Relaxed structures from a DFT study of Ag on Zn's site at the I2 stacking fault on (0001) in ZnO (P63mc)

They can include metastable forms and reference structures, such as a clean host or a free molecule. Learned potentials proposed many of the starting structures, and made any amorphous part.

A guest at one site (AgO120Zn119, charge -1), relaxed in r2SCAN:
240
Lattice="9.7068 -5.6042 0 0 11.2085 0 -1.6178 -0.934 26.0828" pbc="T T T"
O 4.853 -2.81 1.949
O 8.083 -2.799 1.949
O -0.007 -0.005 1.941
O 3.236 -0.004 1.945
O 6.478 -0.005 1.941
O 1.615 2.803 1.945
O 4.857 2.803 1.945
O 8.095 2.805 1.949
O -0.006 5.606 1.949
O 3.236 5.611 1.941
O 6.478 5.606 1.949
O 1.618 8.398 1.949
Zn 6.471 -3.737 2.607
Zn 1.611 -0.938 2.583
Zn 4.86 -0.938 2.583
Zn 8.09 -0.935 2.609
Zn -0.006 1.864 2.583
Zn 3.236 1.867 2.582
Zn 6.477 1.864 2.583
Zn 1.618 4.677 2.583
Zn 4.853 4.677 2.583
Zn 8.088 4.669 2.609
Zn 0 7.472 2.607
Zn 3.236 7.472 2.609
O 1.596 -0.94 4.539
O 4.875 -0.94 4.539
O -0.015 1.852 4.539
O 3.236 1.867 4.543
O 6.487 1.852 4.539
O 1.624 4.691 4.539
O 4.848 4.691 4.539
O 6.471 -3.737 4.569
O 8.098 -0.94 4.574
O 8.08 4.664 4.575
O 0 7.472 4.569
O 3.236 7.482 4.574
Zn 4.857 -2.792 5.221
Zn 8.097 -2.811 5.221
Zn -0.002 -0.002 5.212
Zn 3.236 -0.007 5.177
Zn 6.473 -0.002 5.212
Zn 1.612 2.805 5.177
Zn 4.859 2.805 5.177
Zn 8.081 2.793 5.221
Zn 0.011 5.601 5.221
Zn 3.236 5.606 5.212
Zn 6.46 5.601 5.221
Zn 1.615 8.416 5.221
O 3.236 -0.273 7.073
O 1.382 2.938 7.074
O 5.088 2.937 7.074
O 4.867 -2.834 7.188
O 8.054 -2.799 7.188
O -0.008 -0.005 7.187
O 6.479 -0.005 7.187
O 8.123 2.805 7.188
O -0.02 5.632 7.188
O 3.236 5.613 7.187
O 6.491 5.631 7.188
O 1.603 8.374 7.188
Zn 6.471 -3.737 7.834
Zn 1.607 -0.948 7.816
Zn 4.864 -0.948 7.817
Zn 8.1 -0.941 7.808
Zn -0.017 1.865 7.816
Zn 6.487 1.865 7.817
Zn 1.612 4.685 7.817
Zn 4.859 4.685 7.817
Zn 8.078 4.663 7.808
Zn 0 7.472 7.834
Zn 3.235 7.485 7.808
Ag 3.235 1.866 7.893
O 6.471 -3.737 9.817
O 1.617 -0.947 9.805
O 4.854 -0.947 9.805
O 8.083 -0.931 9.798
O -0.011 1.873 9.805
O 6.483 1.873 9.806
O 1.608 4.677 9.806
O 4.864 4.677 9.806
O 8.096 4.673 9.798
O 0 7.472 9.817
O 3.236 7.464 9.798
O 3.236 1.868 10.167
Zn 4.848 -2.811 10.426
Zn 8.085 -2.794 10.426
Zn 0.01 0.005 10.416
Zn 6.462 0.005 10.416
Zn 8.094 2.81 10.426
Zn -0.009 5.603 10.426
Zn 3.236 5.593 10.416
Zn 6.481 5.603 10.426
Zn 1.623 8.398 10.426
Zn 3.236 -0.027 10.456
Zn 1.595 2.815 10.456
Zn 4.877 2.815 10.456
O 4.852 -2.817 12.416
O 8.077 -2.794 12.416
O 0.009 0.004 12.41
O 6.463 0.004 12.41
O 8.101 2.81 12.416
O -0.013 5.609 12.416
O 3.236 5.594 12.41
O 6.485 5.61 12.416
O 1.62 8.391 12.416
O 3.236 -0.04 12.47
O 1.584 2.821 12.47
O 4.888 2.821 12.47
Zn 8.102 -4.662 13.03
Zn 6.457 -1.862 13.03
Zn 1.632 0.942 13.03
Zn 4.84 0.942 13.03
Zn 8.077 0.942 13.03
Zn 3.236 3.72 13.03
Zn 1.617 6.522 13.03
Zn 4.855 6.522 13.03
Zn 0.015 9.346 13.03
Zn 3.236 -1.898 13.058
Zn -0.026 3.751 13.058
Zn 6.498 3.751 13.058
O 8.093 -4.666 15.021
O 3.236 -1.884 15.045
O 6.466 -1.868 15.021
O 1.617 0.933 15.03
O 4.855 0.933 15.03
O 8.086 0.938 15.021
O -0.013 3.743 15.045
O 3.236 3.737 15.03
O 6.485 3.743 15.045
O 1.616 6.532 15.021
O 4.856 6.532 15.021
O 0.006 9.341 15.021
Zn 6.472 -3.737 15.636
Zn 1.623 -0.933 15.644
Zn 4.849 -0.933 15.643
Zn 8.076 -0.927 15.648
Zn 0.004 1.87 15.644
Zn 3.236 1.867 15.642
Zn 6.468 1.871 15.643
Zn 1.617 4.665 15.643
Zn 4.855 4.665 15.643
Zn 8.103 4.678 15.648
Zn 0.001 7.472 15.636
Zn 3.236 7.456 15.648
O 6.472 -3.737 17.619
O 1.619 -0.935 17.626
O 4.853 -0.935 17.626
O 8.085 -0.932 17.628
O 0.001 1.868 17.626
O 3.236 1.867 17.625
O 6.472 1.868 17.625
O 1.618 4.669 17.626
O 4.854 4.669 17.625
O 8.094 4.672 17.628
O 0.001 7.472 17.619
O 3.236 7.467 17.628
Zn 8.089 -4.668 18.246
Zn 3.236 -1.871 18.243
Zn 6.469 -1.87 18.246
Zn 1.618 0.933 18.246
Zn 4.854 0.933 18.245
Zn 8.09 0.936 18.245
Zn -0.002 3.737 18.243
Zn 3.236 3.735 18.245
Zn 6.474 3.737 18.243
Zn 1.616 6.536 18.246
Zn 4.857 6.536 18.245
Zn 0.003 9.338 18.246
O 8.09 -4.67 20.223
O 3.236 -1.869 20.221
O 6.471 -1.869 20.223
O 1.618 0.933 20.224
O 4.854 0.933 20.222
O 8.09 0.934 20.222
O 0 3.736 20.221
O 3.236 3.735 20.222
O 6.473 3.736 20.221
O 1.617 6.537 20.223
O 4.855 6.538 20.222
O 0.001 9.339 20.223
Zn 1.619 -0.935 20.85
Zn 4.853 -0.935 20.849
Zn 8.089 -0.934 20.848
Zn 0.001 1.868 20.85
Zn 3.236 1.868 20.85
Zn 6.472 1.868 20.848
Zn 1.618 4.669 20.849
Zn 4.854 4.669 20.848
Zn 8.09 4.67 20.849
Zn 3.236 7.471 20.848
Zn 6.472 -3.737 20.851
Zn 0 7.472 20.851
O 6.471 -3.738 22.822
O 1.618 -0.935 22.823
O 4.853 -0.935 22.822
O 8.09 -0.934 22.82
O 0 1.868 22.823
O 3.236 1.867 22.823
O 6.472 1.867 22.82
O 1.618 4.669 22.822
O 4.853 4.67 22.82
O 8.09 4.67 22.822
O 0 7.472 22.822
O 3.237 7.471 22.82
Zn 8.089 -4.671 23.457
Zn 3.236 -1.87 23.456
Zn 6.472 -1.869 23.453
Zn 1.618 0.933 23.456
Zn 4.855 0.933 23.456
Zn 8.089 0.933 23.456
Zn -0.001 3.736 23.456
Zn 3.237 3.736 23.456
Zn 6.471 3.735 23.453
Zn 1.618 6.538 23.453
Zn 4.853 6.537 23.456
Zn 0 9.339 23.457
O 8.087 -4.671 25.426
O 3.237 -1.871 25.425
O 6.474 -1.87 25.421
O 1.618 0.933 25.425
O 4.856 0.934 25.425
O 8.089 0.933 25.424
O -0.001 3.737 25.425
O 3.237 3.737 25.425
O 6.469 3.734 25.421
O 1.618 6.54 25.421
O 4.854 6.537 25.424
O -0.001 9.338 25.426
Zn 6.469 -3.735 26.068
Zn 1.618 -0.936 26.062
Zn 4.857 -0.937 26.06
Zn 8.087 -0.933 26.068
Zn -0.001 1.868 26.062
Zn 3.237 1.868 26.062
Zn 6.474 1.869 26.068
Zn 1.618 4.673 26.06
Zn 4.856 4.671 26.068
Zn 8.086 4.668 26.061
Zn 0 7.469 26.068
Zn 3.236 7.469 26.068

A guest at one site (AgO120Zn119, charge -1), relaxed in r2SCAN:
240
Lattice="9.7068 -5.6042 0 0 11.2085 0 -1.6178 -0.934 26.0828" pbc="T T T"
Zn 3.235 -0.042 0.027
Zn 1.581 2.823 0.027
Zn 4.89 2.824 0.028
O 4.855 -2.809 1.982
O 8.082 -2.8 1.982
O -0.004 -0.002 1.98
O 3.235 -0.049 2.034
O 6.474 -0.002 1.98
O 1.575 2.827 2.034
O 4.895 2.827 2.034
O 8.096 2.804 1.982
O -0.005 5.61 1.982
O 3.235 5.609 1.98
O 6.476 5.61 1.982
O 1.615 8.4 1.982
Zn 3.235 1.868 2.5
Zn 6.471 -3.736 2.602
Zn 1.604 -0.943 2.613
Zn 4.866 -0.944 2.613
Zn 8.091 -0.935 2.599
Zn -0.016 1.861 2.613
Zn 6.486 1.861 2.614
Zn 1.616 4.687 2.613
Zn 4.855 4.687 2.614
Zn 8.086 4.669 2.599
Zn 0 7.473 2.602
Zn 3.235 7.476 2.599
O 3.235 1.868 4.535
O 6.471 -3.736 4.585
O 1.609 -0.939 4.597
O 4.862 -0.939 4.596
O 8.09 -0.935 4.583
O -0.009 1.864 4.597
O 6.48 1.864 4.597
O 1.617 4.681 4.596
O 4.853 4.681 4.597
O 8.087 4.67 4.583
O 0 7.473 4.585
O 3.235 7.475 4.583
Zn 4.853 -2.805 5.207
Zn 8.086 -2.8 5.207
Zn -0.004 -0.002 5.209
Zn 3.235 0.013 5.171
Zn 6.475 -0.002 5.209
Zn 1.628 2.796 5.171
Zn 4.842 2.796 5.171
Zn 8.091 2.805 5.207
Zn -0.003 5.606 5.207
Zn 3.235 5.609 5.209
Zn 6.474 5.606 5.207
Zn 1.618 8.403 5.207
O 4.853 -2.804 7.187
O 8.087 -2.801 7.187
O -0.002 -0.001 7.189
O 3.235 0.002 7.163
O 6.472 -0.001 7.189
O 1.619 2.801 7.163
O 4.851 2.801 7.163
O 8.09 2.804 7.187
O -0.002 5.605 7.187
O 3.235 5.606 7.189
O 6.473 5.605 7.187
O 1.618 8.405 7.187
Zn 6.471 -3.736 7.808
Zn 1.623 -0.931 7.796
Zn 4.847 -0.931 7.796
Zn 8.088 -0.934 7.809
Zn 0.005 1.872 7.796
Zn 3.235 1.868 7.79
Zn 6.466 1.872 7.796
Zn 1.617 4.664 7.796
Zn 4.854 4.664 7.796
Zn 8.089 4.671 7.81
Zn 0 7.473 7.808
Zn 3.235 7.472 7.809
O 6.471 -3.736 9.784
O 1.619 -0.932 9.776
O 4.851 -0.933 9.776
O 8.089 -0.934 9.785
O 0.002 1.869 9.776
O 3.235 1.868 9.77
O 6.469 1.869 9.775
O 1.617 4.669 9.776
O 4.853 4.669 9.775
O 8.088 4.67 9.785
O 0 7.473 9.784
O 3.235 7.473 9.785
Zn 4.853 -2.799 10.409
Zn 8.091 -2.804 10.409
Zn 0.001 0.001 10.406
Zn 3.235 0.002 10.406
Zn 6.469 0.001 10.405
Zn 1.619 2.801 10.406
Zn 4.851 2.801 10.404
Zn 8.086 2.801 10.409
Zn 0.002 5.603 10.409
Zn 3.235 5.602 10.405
Zn 6.468 5.603 10.409
Zn 1.617 8.41 10.409
O 4.853 -2.801 12.387
O 8.091 -2.803 12.387
O -0.001 0 12.386
O 3.235 0.001 12.385
O 6.471 0 12.384
O 1.618 2.802 12.385
O 4.851 2.801 12.383
O 8.087 2.801 12.387
O 0.001 5.604 12.387
O 3.235 5.604 12.384
O 6.469 5.604 12.387
O 1.617 8.409 12.387
Zn 8.087 -4.671 13.022
Zn 3.235 -1.867 13.022
Zn 6.473 -1.868 13.02
Zn 1.617 0.934 13.021
Zn 4.854 0.934 13.021
Zn 8.089 0.933 13.022
Zn 0 3.736 13.023
Zn 3.236 3.737 13.022
Zn 6.468 3.735 13.02
Zn 1.618 6.54 13.02
Zn 4.852 6.539 13.022
Zn -0.002 9.34 13.022
O 8.086 -4.67 14.997
O 3.236 -1.869 14.997
O 6.473 -1.869 14.993
O 1.617 0.934 14.996
O 4.855 0.934 14.996
O 8.089 0.934 14.996
O -0.001 3.738 14.997
O 3.236 3.738 14.996
O 6.468 3.735 14.993
O 1.618 6.541 14.993
O 4.853 6.539 14.996
O -0.002 9.339 14.997
Zn 6.468 -3.735 15.639
Zn 1.617 -0.935 15.634
Zn 4.856 -0.935 15.633
Zn 8.087 -0.933 15.64
Zn -0.002 1.869 15.634
Zn 3.236 1.869 15.634
Zn 6.473 1.869 15.639
Zn 1.618 4.674 15.633
Zn 4.855 4.672 15.639
Zn 8.085 4.668 15.633
Zn 0 7.47 15.639
Zn 3.235 7.471 15.64
O 6.465 -3.732 17.604
O 1.617 -0.937 17.6
O 4.859 -0.937 17.596
O 8.083 -0.931 17.605
O -0.004 1.87 17.6
O 3.238 1.87 17.6
O 6.476 1.872 17.604
O 1.617 4.677 17.597
O 4.858 4.673 17.604
O 8.082 4.667 17.597
O 0 7.466 17.604
O 3.234 7.466 17.605
Zn 8.083 -4.674 18.239
Zn 3.241 -1.871 18.239
Zn 1.617 0.934 18.238
Zn 4.858 0.931 18.239
Zn 0 3.742 18.239
Zn 3.235 3.742 18.239
Zn -0.006 9.338 18.239
Zn 6.471 -1.868 18.263
Zn 8.088 0.934 18.261
Zn 6.47 3.736 18.263
Zn 1.617 6.539 18.263
Zn 4.853 6.538 18.261
O 8.075 -4.684 20.196
O 3.255 -1.873 20.196
O 6.479 -1.873 20.228
O 1.617 0.934 20.2
O 4.867 0.92 20.196
O 8.088 0.934 20.224
O 6.462 3.731 20.228
O 0.005 3.756 20.196
O 3.23 3.756 20.196
O 1.617 6.548 20.228
O 4.853 6.538 20.224
O -0.02 9.336 20.196
Zn 1.617 -0.938 20.837
Zn -0.004 1.87 20.838
Zn 3.238 1.87 20.838
Zn 6.478 -3.743 20.874
Zn 4.855 -0.935 20.866
Zn 8.099 -0.937 20.874
Zn 6.463 1.861 20.874
Zn 1.617 4.673 20.866
Zn 4.843 4.668 20.874
Zn 8.087 4.669 20.866
Zn -0.003 7.483 20.874
Zn 3.238 7.483 20.874
O 1.617 -1.189 22.736
O -0.22 1.995 22.737
O 3.454 1.994 22.737
O 6.438 -3.733 22.843
O 4.862 -0.939 22.841
O 8.069 -0.908 22.843
O 6.503 1.871 22.843
O 1.617 4.682 22.841
O 4.872 4.696 22.843
O 8.079 4.665 22.841
O -0.014 7.443 22.843
O 3.248 7.443 22.842
Zn 8.074 -4.673 23.469
Zn 3.245 -1.879 23.469
Zn 6.482 -1.875 23.465
Zn 4.867 0.931 23.469
Zn 8.088 0.934 23.486
Zn 6.459 3.73 23.465
Zn -0.005 3.75 23.469
Zn 3.239 3.75 23.469
Zn 4.853 6.538 23.486
Zn 1.617 6.552 23.465
Zn -0.011 9.329 23.469
Ag 1.616 0.932 23.614
O 8.076 -4.668 25.458
O 3.24 -1.879 25.458
O 6.467 -1.866 25.455
O 4.865 0.936 25.458
O 8.089 0.934 25.469
O -0.008 3.746 25.458
O 3.243 3.746 25.458
O 6.475 3.739 25.455
O 1.617 6.534 25.455
O 4.853 6.539 25.469
O -0.005 9.329 25.458
O 1.618 0.935 25.896
Zn 6.466 -3.73 26.08
Zn -1.611 -0.93 26.074
Zn 4.846 -0.93 26.075
Zn 8.081 -0.933 26.08
Zn 6.476 1.874 26.08
Zn 1.617 4.663 26.075
Zn 4.86 4.672 26.08
Zn 0.002 7.466 26.08
Zn 3.233 7.466 26.08

A guest at one site (AgO120Zn119, charge -1), relaxed in r2SCAN:
240
Lattice="9.7068 -5.6042 0 0 11.2085 0 -1.6178 -0.934 26.0828" pbc="T T T"
Zn 6.472 0.001 0.01
Zn 3.236 5.605 0.01
Ag 0.002 0.002 0.139
O 4.858 -2.804 1.979
O 8.085 -2.79 1.982
O 3.248 -0.002 1.982
O 6.472 0 1.993
O 1.623 2.814 1.982
O 4.85 2.8 1.979
O 8.082 2.792 1.982
O 0 5.609 1.979
O 3.236 5.604 1.993
O 6.459 5.603 1.982
O 1.626 8.397 1.982
O 0 0 2.421
Zn 6.478 -3.74 2.598
Zn 1.655 -0.955 2.634
Zn 4.859 -0.94 2.604
Zn 8.092 -0.927 2.603
Zn 0 1.91 2.634
Zn 3.229 1.864 2.598
Zn 6.464 1.867 2.603
Zn 8.052 4.649 2.634
Zn 1.616 4.678 2.603
Zn 4.849 4.665 2.603
Zn 0 7.48 2.598
Zn 3.243 7.471 2.604
O 6.468 -3.734 4.586
O 1.661 -0.958 4.641
O 4.861 -0.935 4.588
O 8.087 -0.927 4.588
O 0 1.917 4.641
O 3.24 1.871 4.586
O 6.467 1.863 4.588
O 8.047 4.646 4.641
O 1.62 4.677 4.588
O 4.847 4.669 4.588
O 0 7.468 4.586
O 3.241 7.467 4.588
Zn 0 0 5.106
Zn 4.851 -2.8 5.205
Zn 8.076 -2.792 5.22
Zn 3.252 0.007 5.22
Zn 6.472 0 5.208
Zn 1.632 2.812 5.22
Zn 4.856 2.804 5.205
Zn 8.088 2.786 5.22
Zn 0 5.602 5.205
Zn 3.236 5.604 5.208
Zn 6.456 5.611 5.22
Zn 1.62 8.39 5.22
O 0 0 7.141
O 4.852 -2.801 7.189
O 8.08 -2.796 7.203
O 3.245 0.005 7.203
O 6.471 0 7.192
O 1.627 2.808 7.203
O 4.855 2.803 7.189
O 8.089 2.792 7.203
O 0 5.603 7.189
O 3.236 5.604 7.192
O 6.462 5.609 7.203
O 1.618 8.396 7.203
Zn 6.468 -3.734 7.816
Zn 1.607 -0.928 7.777
Zn 4.856 -0.936 7.813
Zn 8.09 -0.93 7.813
Zn 0 1.856 7.777
Zn 3.24 1.871 7.815
Zn 6.468 1.867 7.813
Zn 1.617 4.674 7.813
Zn 4.851 4.668 7.813
Zn 8.1 4.677 7.778
Zn 0 7.468 7.816
Zn 3.239 7.471 7.813
O 6.471 -3.736 9.795
O 1.616 -0.933 9.769
O 4.855 -0.936 9.793
O 8.09 -0.932 9.793
O 0 1.866 9.769
O 3.237 1.869 9.794
O 6.469 1.868 9.793
O 1.617 4.673 9.793
O 4.852 4.669 9.793
O 8.091 4.671 9.769
O 0 7.472 9.795
O 3.238 7.472 9.793
Zn 4.855 -2.803 10.418
Zn 8.095 -2.805 10.404
Zn 0 0 10.397
Zn 3.231 -0.003 10.403
Zn 6.472 0 10.416
Zn 1.612 2.8 10.403
Zn 4.853 2.802 10.418
Zn 8.088 2.808 10.404
Zn 0 5.606 10.418
Zn 3.236 5.605 10.416
Zn 6.476 5.601 10.404
Zn 1.619 8.413 10.404
O 4.854 -2.803 12.398
O 8.091 -2.803 12.388
O 0 0 12.382
O 3.234 -0.001 12.388
O 6.471 0 12.397
O 1.616 2.801 12.388
O 4.852 2.801 12.399
O 8.088 2.804 12.389
O 0 5.606 12.398
O 3.236 5.605 12.397
O 6.473 5.602 12.389
O 1.618 8.409 12.388
Zn 8.09 -4.671 13.018
Zn 3.236 -1.868 13.021
Zn 6.475 -1.87 13.022
Zn 1.616 0.933 13.017
Zn 4.851 0.931 13.022
Zn 8.088 0.938 13.023
Zn 0 3.736 13.021
Zn 3.232 3.735 13.022
Zn 6.471 3.736 13.023
Zn 1.618 6.542 13.022
Zn 4.856 6.536 13.023
Zn 0 9.342 13.018
O 8.09 -4.67 14.997
O 3.236 -1.868 14.999
O 6.472 -1.869 15
O 1.617 0.933 14.996
O 4.852 0.932 15
O 8.089 0.936 15.002
O 0 3.736 14.999
O 3.234 3.736 15
O 6.471 3.736 15.002
O 1.618 6.539 15
O 4.855 6.537 15.002
O 0 9.341 14.997
Zn 6.472 -3.736 15.634
Zn 1.618 -0.934 15.633
Zn 4.854 -0.935 15.635
Zn 8.089 -0.934 15.632
Zn 0 1.868 15.633
Zn 3.235 1.868 15.632
Zn 6.469 1.867 15.635
Zn 1.617 4.671 15.635
Zn 4.851 4.669 15.635
Zn 8.089 4.67 15.633
Zn 0 7.473 15.634
Zn 3.236 7.473 15.632
O 6.471 -3.735 17.604
O 1.619 -0.934 17.603
O 4.853 -0.935 17.604
O 8.089 -0.936 17.601
O 0.001 1.87 17.603
O 3.237 1.869 17.6
O 6.469 1.866 17.605
O 1.617 4.67 17.604
O 4.851 4.669 17.605
O 8.089 4.67 17.603
O 0.001 7.471 17.604
O 3.234 7.473 17.601
Zn 8.089 -4.669 18.241
Zn 3.237 -1.869 18.246
Zn 6.471 -1.866 18.246
Zn 1.62 0.935 18.24
Zn 4.85 0.932 18.246
Zn 8.089 0.931 18.24
Zn 0 3.738 18.246
Zn 3.233 3.734 18.246
Zn 6.47 3.735 18.241
Zn 1.62 6.537 18.246
Zn 4.851 6.54 18.24
Zn 0.001 9.34 18.241
O 8.089 -4.667 20.207
O 3.241 -1.872 20.211
O 6.472 -1.862 20.211
O 1.624 0.937 20.203
O 4.848 0.931 20.211
O 8.089 0.927 20.203
O 0 3.742 20.211
O 3.23 3.732 20.211
O 6.469 3.735 20.207
O 1.624 6.536 20.211
O 4.847 6.542 20.203
O 0.003 9.339 20.207
Zn 6.466 -3.733 20.846
Zn 1.623 -0.931 20.846
Zn 0.006 1.871 20.846
Zn 6.471 1.862 20.846
Zn 4.848 4.673 20.846
Zn 8.089 4.67 20.845
Zn 0 7.466 20.846
Zn 4.853 -0.934 20.868
Zn 8.089 -0.935 20.869
Zn 3.236 1.868 20.869
Zn 1.618 4.67 20.868
Zn 3.235 7.473 20.869
O 6.452 -3.731 22.803
O 1.632 -0.919 22.803
O 4.854 -0.934 22.831
O 8.089 -0.944 22.835
O 6.477 1.849 22.803
O 0.02 1.873 22.803
O 3.244 1.873 22.835
O 1.618 4.67 22.831
O 4.84 4.685 22.803
O 8.089 4.67 22.807
O -0.006 7.453 22.803
O 3.227 7.477 22.835
Zn 8.089 -4.666 23.444
Zn 6.468 3.734 23.444
Zn 0.003 9.338 23.444
Zn 3.228 -1.861 23.481
Zn 6.469 -1.878 23.481
Zn 1.62 0.935 23.473
Zn 4.864 0.937 23.481
Zn 8.089 0.932 23.473
Zn 0.003 3.726 23.481
Zn 3.243 3.744 23.481
Zn 1.608 6.541 23.481
Zn 4.851 6.539 23.473
O 8.089 -4.416 25.343
O 6.254 3.61 25.344
O 0.22 9.214 25.343
O 3.268 -1.871 25.449
O 6.458 -1.838 25.449
O 1.628 0.94 25.448
O 4.835 0.908 25.449
O 8.089 0.923 25.448
O 3.204 3.733 25.449
O 0.014 3.766 25.449
O 1.637 6.512 25.449
O 4.844 6.544 25.448
Zn 3.225 -3.729 26.072
Zn 6.461 -3.725 26.075
Zn 1.633 -0.931 26.075
Zn 0.011 1.88 26.075
Zn 3.248 1.875 26.072
Zn 6.468 1.855 26.075
Zn -1.617 4.657 26.072
Zn 4.84 4.674 26.075
Zn 0.005 7.458 26.075
